Relaxed structures: I4/mmm Sr4P2O(110) on P-3m1 Nd2O3(0001)

2 cells of Sr4P2O(110) on 8 of Nd2O3(0001), with [1-10] along [1-100]; the film is strained by −1.9% and −3.6% in the plane and +1.9% along its normal. The learned potential PET-MAD placed the film on the substrate, for up to three pairs of terminations. DFT then relaxed up to 6 Å on each side of the interface, with the rest of the substrate held and the rest of the film rigid, and the same atoms of each slab alone.

The interface (64 Nd, 110 O, 28 P and 56 Sr atoms), relaxed in r2SCAN+rVV10:
258
Lattice="0 6.6531 0 -15.3647 0 0 0 0 61.44" pbc="T T F"
O -11.524 2.216 6.591
O -7.683 2.216 6.591
O -3.842 2.216 6.591
O -0.001 2.216 6.591
O -13.445 5.543 6.591
O -9.603 5.543 6.591
O -5.762 5.543 6.591
O -1.921 5.543 6.591
Nd -13.445 1.106 7.273
Nd -9.604 1.106 7.273
Nd -5.763 1.106 7.273
Nd -1.922 1.106 7.273
Nd -11.525 4.432 7.273
Nd -7.684 4.432 7.273
Nd -3.842 4.432 7.273
Nd -0.001 4.432 7.273
O -15.361 0.006 8.842
O -11.52 0.006 8.842
O -7.679 0.006 8.842
O -3.838 0.006 8.842
O -13.441 3.333 8.842
O -9.6 3.333 8.842
O -5.758 3.333 8.842
O -1.917 3.333 8.842
Nd -11.526 2.217 10.375
Nd -7.684 2.217 10.375
Nd -3.843 2.217 10.375
Nd -0.002 2.217 10.375
Nd -13.446 5.543 10.375
Nd -9.605 5.543 10.375
Nd -5.764 5.543 10.375
Nd -1.923 5.543 10.375
O -13.442 1.11 11.069
O -9.601 1.11 11.069
O -5.76 1.11 11.069
O -1.919 1.11 11.069
O -15.363 4.436 11.069
O -11.522 4.436 11.069
O -7.681 4.436 11.069
O -3.839 4.436 11.069
O -11.524 2.218 12.88
O -7.682 2.218 12.88
O -3.841 2.218 12.88
O 0 2.218 12.88
O -13.444 5.544 12.88
O -9.603 5.544 12.88
O -5.762 5.544 12.88
O -1.921 5.544 12.88
Nd -13.444 1.109 13.523
Nd -9.603 1.109 13.523
Nd -5.762 1.109 13.523
Nd -1.921 1.109 13.523
Nd -11.524 4.435 13.523
Nd -7.682 4.435 13.523
Nd -3.841 4.435 13.523
Nd 0 4.435 13.523
O -11.524 0 15
O -7.682 0 15
O -3.841 0 15
O 0 0 15
O -13.444 3.327 15
O -9.603 3.327 15
O -5.762 3.327 15
O -1.921 3.327 15
Nd -11.524 2.218 16.477
Nd -7.682 2.218 16.477
Nd -3.841 2.218 16.477
Nd 0 2.218 16.477
Nd -13.444 5.544 16.477
Nd -9.603 5.544 16.477
Nd -5.762 5.544 16.477
Nd -1.921 5.544 16.477
O -13.444 1.109 17.12
O -9.603 1.109 17.12
O -5.762 1.109 17.12
O -1.921 1.109 17.12
O -11.524 4.435 17.12
O -7.682 4.435 17.12
O -3.841 4.435 17.12
O 0 4.435 17.12
O -11.524 2.218 18.864
O -7.682 2.218 18.864
O -3.841 2.218 18.864
O 0 2.218 18.864
O -13.444 5.544 18.864
O -9.603 5.544 18.864
O -5.762 5.544 18.864
O -1.921 5.544 18.864
Nd -13.444 1.109 19.506
Nd -9.603 1.109 19.506
Nd -5.762 1.109 19.506
Nd -1.921 1.109 19.506
Nd -11.524 4.435 19.506
Nd -7.682 4.435 19.506
Nd -3.841 4.435 19.506
Nd 0 4.435 19.506
O -11.524 0 20.984
O -7.682 0 20.984
O -3.841 0 20.984
O 0 0 20.984
O -13.444 3.327 20.984
O -9.603 3.327 20.984
O -5.762 3.327 20.984
O -1.921 3.327 20.984
Nd -11.524 2.218 22.461
Nd -7.682 2.218 22.461
Nd -3.841 2.218 22.461
Nd 0 2.218 22.461
Nd -13.444 5.544 22.461
Nd -9.603 5.544 22.461
Nd -5.762 5.544 22.461
Nd -1.921 5.544 22.461
O -13.444 1.109 23.103
O -9.603 1.109 23.103
O -5.762 1.109 23.103
O -1.921 1.109 23.103
O -11.524 4.435 23.103
O -7.682 4.435 23.103
O -3.841 4.435 23.103
O 0 4.435 23.103
O -7.694 2.213 24.835
O -3.89 2.232 24.827
O -1.909 5.538 24.832
O -5.715 5.559 24.827
O -15.308 2.223 24.88
O -11.503 2.208 24.89
O -13.463 5.528 24.904
O -9.657 5.546 24.869
Nd -7.673 4.468 25.449
Nd -5.799 1.108 25.461
Nd -1.93 1.143 25.45
Nd -11.575 4.416 25.548
Nd -3.807 4.434 25.461
Nd -13.38 1.091 25.551
Nd -9.578 1.102 25.554
Nd -0.032 4.434 25.555
O -2.015 3.245 26.834
O -7.594 6.568 26.834
O -3.759 0.085 26.987
O -0.24 0.101 27.015
O -9.38 3.436 27.014
O -5.845 3.416 26.985
O -13.506 3.155 27.118
O -11.421 6.535 27.085
Nd -15.265 2.076 28.301
Nd -3.841 2.316 28.349
Nd -9.702 5.415 28.303
Nd -5.767 5.644 28.348
Nd -7.599 2.455 28.484
Nd -2.011 5.777 28.487
O -9.325 0.99 29.026
O -5.773 1.176 29.015
O -0.283 4.304 29.029
O -3.838 4.5 29.02
O -1.98 1.327 29.306
Nd -11.424 1.913 29.253
O -7.631 4.659 29.302
Nd -13.561 5.229 29.31
O -13.611 0.921 29.541
O -11.365 4.256 29.531
Sr -1.357 3.259 31.096
Sr -8.248 6.596 31.096
P -10.839 1.224 32.09
P -14.128 4.544 32.108
Sr -13.831 1.188 32.174
Sr -11.124 4.503 32.167
O -0.959 1.358 32.535
O -8.637 4.686 32.532
Sr -3.55 0.939 32.872
Sr -6.05 4.269 32.869
P -6.464 1.163 32.989
P -3.134 4.489 32.99
Sr -8.839 2.742 34.013
Sr -0.761 6.071 34.017
Sr -0.928 2.743 34.445
Sr -8.673 6.069 34.442
O -8.811 1.25 35.971
Sr -5.979 1.31 36.043
Sr -3.622 4.632 36.044
O -0.787 4.577 35.972
P -14.248 1.183 36.06
P -3.009 1.178 36.056
P -10.716 4.505 36.057
P -6.591 4.509 36.055
Sr -11.347 1.271 36.165
Sr -13.616 4.602 36.173
Sr -8.64 2.895 37.722
Sr -0.959 2.895 37.722
Sr -8.641 6.222 37.722
Sr -0.958 6.222 37.722
Sr -3.636 1.232 39.448
P -6.565 1.26 39.45
P -14.247 4.586 39.45
Sr -11.318 4.559 39.448
Sr -13.647 1.233 39.451
P -10.717 1.204 39.451
O -0.96 1.233 39.451
P -3.035 4.53 39.451
O -8.642 4.56 39.451
Sr -5.964 4.56 39.451
Sr -8.641 2.895 41.18
Sr -0.958 2.895 41.179
Sr -8.64 6.222 41.179
Sr -0.959 6.222 41.18
Sr -11.318 1.232 42.906
O -8.642 1.233 42.908
Sr -5.964 1.233 42.908
P -3.035 1.204 42.908
P -14.247 1.26 42.907
P -10.717 4.53 42.908
Sr -13.647 4.56 42.908
P -6.565 4.586 42.907
Sr -3.636 4.559 42.906
O -0.96 4.56 42.908
Sr -8.64 2.895 44.637
Sr -0.959 2.895 44.637
Sr -8.641 6.222 44.637
Sr -0.958 6.222 44.637
Sr -13.647 1.233 46.365
P -10.717 1.204 46.366
Sr -3.636 1.232 46.363
O -0.96 1.233 46.366
P -6.565 1.26 46.364
P -3.035 4.53 46.366
P -14.247 4.586 46.364
Sr -11.318 4.559 46.363
O -8.642 4.56 46.366
Sr -5.964 4.56 46.365
Sr -8.641 2.895 48.094
Sr -0.958 2.895 48.094
Sr -8.64 6.222 48.094
Sr -0.959 6.222 48.094
P -14.246 1.179 49.782
P -3.037 1.174 49.781
Sr -11.305 1.26 49.788
O -8.639 1.251 49.819
Sr -5.98 1.269 49.789
P -10.72 4.5 49.781
P -6.563 4.506 49.782
Sr -13.662 4.595 49.789
Sr -3.622 4.587 49.788
O -0.957 4.578 49.819
Sr -0.959 2.774 51.37
Sr -8.642 6.101 51.37
Sr -8.643 2.787 51.733
Sr -0.961 6.114 51.733
P -10.82 1.124 53.004
P -6.473 1.131 53.016
Sr -3.551 1.114 53.047
Sr -11.234 4.44 53.047
P -14.156 4.457 53.016
P -3.137 4.451 53.004
Sr -13.74 1.119 53.059
Sr -6.058 4.445 53.059
O -0.964 1.406 53.36
O -8.646 4.733 53.36
Sr -8.652 0.067 54.656
Sr -0.969 3.393 54.656

The strained slab of I4/mmm Sr4P2O(110) alone (14 O, 28 P and 56 Sr atoms), relaxed in r2SCAN+rVV10:
98
Lattice="0 6.6531 0 -15.3647 0 0 0 0 38.4" pbc="T T F"
Sr -8.642 0.069 7.448
Sr -0.962 3.393 7.449
O -0.962 1.418 8.736
O -8.642 4.746 8.735
Sr -13.722 1.146 9.086
P -10.804 1.109 9.09
P -6.481 1.114 9.088
Sr -3.563 1.138 9.085
P -14.163 4.436 9.088
P -3.122 4.438 9.091
Sr -11.245 4.472 9.084
Sr -6.04 4.464 9.082
Sr -8.645 2.794 10.362
Sr -0.958 6.118 10.36
Sr -0.963 2.779 10.736
Sr -8.639 6.107 10.735
P -14.255 1.176 12.313
P -3.026 1.171 12.316
Sr -11.305 1.273 12.328
O -8.64 1.257 12.28
Sr -5.976 1.285 12.325
P -10.708 4.5 12.315
P -6.573 4.502 12.314
Sr -13.659 4.604 12.324
Sr -3.623 4.608 12.327
O -0.957 4.584 12.28
Sr -8.639 2.897 14.014
Sr -0.957 2.897 14.014
Sr -8.639 6.223 14.014
Sr -0.956 6.223 14.014
Sr -13.645 1.235 15.743
P -10.715 1.205 15.743
Sr -3.634 1.234 15.74
O -0.958 1.234 15.743
P -6.563 1.261 15.742
P -3.033 4.532 15.743
P -14.245 4.588 15.742
Sr -11.316 4.56 15.74
O -8.64 4.561 15.743
Sr -5.963 4.561 15.743
Sr -8.639 2.897 17.472
Sr -0.956 2.897 17.471
Sr -8.639 6.223 17.471
Sr -0.957 6.223 17.472
Sr -11.316 1.234 19.198
O -8.64 1.234 19.2
Sr -5.963 1.235 19.2
P -3.033 1.205 19.201
P -14.245 1.261 19.199
P -10.715 4.532 19.201
Sr -13.645 4.561 19.2
P -6.563 4.588 19.199
Sr -3.634 4.56 19.198
O -0.958 4.561 19.2
Sr -8.639 2.897 20.929
Sr -0.957 2.897 20.929
Sr -8.639 6.223 20.929
Sr -0.956 6.223 20.929
Sr -13.645 1.235 22.658
P -10.715 1.205 22.658
Sr -3.634 1.234 22.655
O -0.958 1.234 22.658
P -6.563 1.261 22.657
P -3.033 4.532 22.658
P -14.245 4.588 22.657
Sr -11.316 4.56 22.655
O -8.64 4.561 22.658
Sr -5.963 4.561 22.658
Sr -8.639 2.897 24.387
Sr -0.956 2.897 24.386
Sr -8.639 6.223 24.386
Sr -0.957 6.223 24.387
P -14.244 1.181 26.074
P -3.036 1.175 26.073
Sr -11.303 1.262 26.08
O -8.637 1.253 26.111
Sr -5.978 1.27 26.082
P -10.718 4.502 26.073
P -6.562 4.508 26.074
Sr -13.66 4.597 26.082
Sr -3.621 4.589 26.08
O -0.955 4.579 26.111
Sr -0.958 2.776 27.663
Sr -8.64 6.102 27.663
Sr -8.641 2.789 28.026
Sr -0.959 6.115 28.026
P -10.818 1.126 29.297
P -6.471 1.132 29.308
Sr -3.55 1.115 29.34
Sr -11.232 4.442 29.34
P -14.154 4.459 29.308
P -3.135 4.452 29.297
Sr -13.739 1.12 29.351
Sr -6.056 4.447 29.351
O -0.962 1.408 29.652
O -8.645 4.734 29.652
Sr -8.65 0.068 30.948
Sr -0.967 3.395 30.948
